Relaxed structures: In0.4375Al0.3125Ga0.25P/GaAs on GaAs(001)

Each layer is strained to the substrate's lattice, and an alloy is one quasirandom cell.

A superlattice of the two layers (Al9As24Ga29In10P24), relaxed in r2SCAN:
96
Lattice="7.9917 0 0 0 7.9917 0 0 0 33.8173" pbc="T T T"
Al 3.997 4.033 0.648
Al 7.986 4.036 0.658
Al 3.999 7.95 0.672
In 7.988 7.954 0.7
P 2 4.092 1.956
P 5.986 4.092 1.972
P 2.119 7.898 2.09
P 5.874 7.89 2.104
Al 2.025 5.954 3.428
In 2.037 2.039 3.462
In 5.952 2.034 3.471
Ga 5.95 5.95 3.462
P 0.012 5.983 4.706
P 3.967 5.878 4.829
P 0.002 1.991 4.923
P 3.992 2.105 5.045
In 0.026 4.052 6.352
Ga 3.979 4.051 6.357
In 0.026 7.92 6.351
In 3.972 7.929 6.353
P 5.89 4.106 7.732
P 2.111 4.007 7.823
P 5.994 7.88 7.847
P 2.001 7.985 7.941
Al 2.039 2.032 9.209
In 5.957 2.033 9.193
Ga 2.034 5.96 9.188
Ga 5.955 5.956 9.184
P 7.99 5.873 10.432
P 0.099 2.117 10.567
P 3.994 5.988 10.56
P 3.9 2 10.696
Al 0.017 4.049 11.926
Al 3.979 4.045 11.944
In 0.019 7.94 11.893
Al 3.979 7.941 11.941
P 5.997 4.1 13.23
P 1.994 4.121 13.268
P 2.09 7.879 13.347
P 5.907 7.896 13.306
In 2.012 2.023 14.705
In 5.979 2.02 14.696
Al 2.01 5.98 14.736
Ga 5.979 5.98 14.699
P 7.982 5.993 16.045
P 4.004 5.977 16.075
P 3.999 2.014 16.243
P 7.988 2.002 16.211
Ga 7.986 4.034 17.446
Ga 4.001 7.956 17.449
Ga 7.986 7.956 17.44
Ga 4.002 4.036 17.477
As 1.991 4.022 18.87
As 6.002 4.02 18.88
As 1.996 7.967 18.859
As 5.996 7.97 18.868
Ga 1.996 1.997 20.256
Ga 5.996 1.997 20.263
Ga 1.995 5.996 20.303
Ga 5.997 5.997 20.308
As 0.002 1.997 21.685
As 3.994 1.998 21.682
As 0.001 5.997 21.715
As 3.995 5.995 21.711
Ga 0.001 0.007 23.114
Ga 3.995 0.007 23.113
Ga 0.001 3.991 23.114
Ga 3.995 3.991 23.113
As 1.996 0.003 24.528
As 5.995 0.003 24.527
As 1.997 3.994 24.53
As 5.994 3.994 24.53
Ga 1.996 1.996 25.943
Ga 5.996 1.996 25.943
Ga 1.996 5.996 25.945
Ga 5.995 5.996 25.945
As 3.995 1.991 27.347
As 0 1.997 27.359
As 0 5.995 27.369
As 3.995 6.001 27.358
Ga 3.995 3.988 28.75
Ga 0 0.007 28.784
Ga 3.995 0.007 28.78
Ga 0 3.989 28.78
As 1.999 0.014 30.203
As 5.991 0.014 30.2
As 2.016 3.982 30.177
As 5.975 3.984 30.173
Ga 2.016 2.01 31.636
Ga 5.975 2.01 31.628
Ga 2.015 5.984 31.578
Ga 5.975 5.984 31.575
As 7.989 5.908 32.938
As 7.987 2.083 33.021
As 3.997 5.998 33.014
As 4.001 1.991 33.098
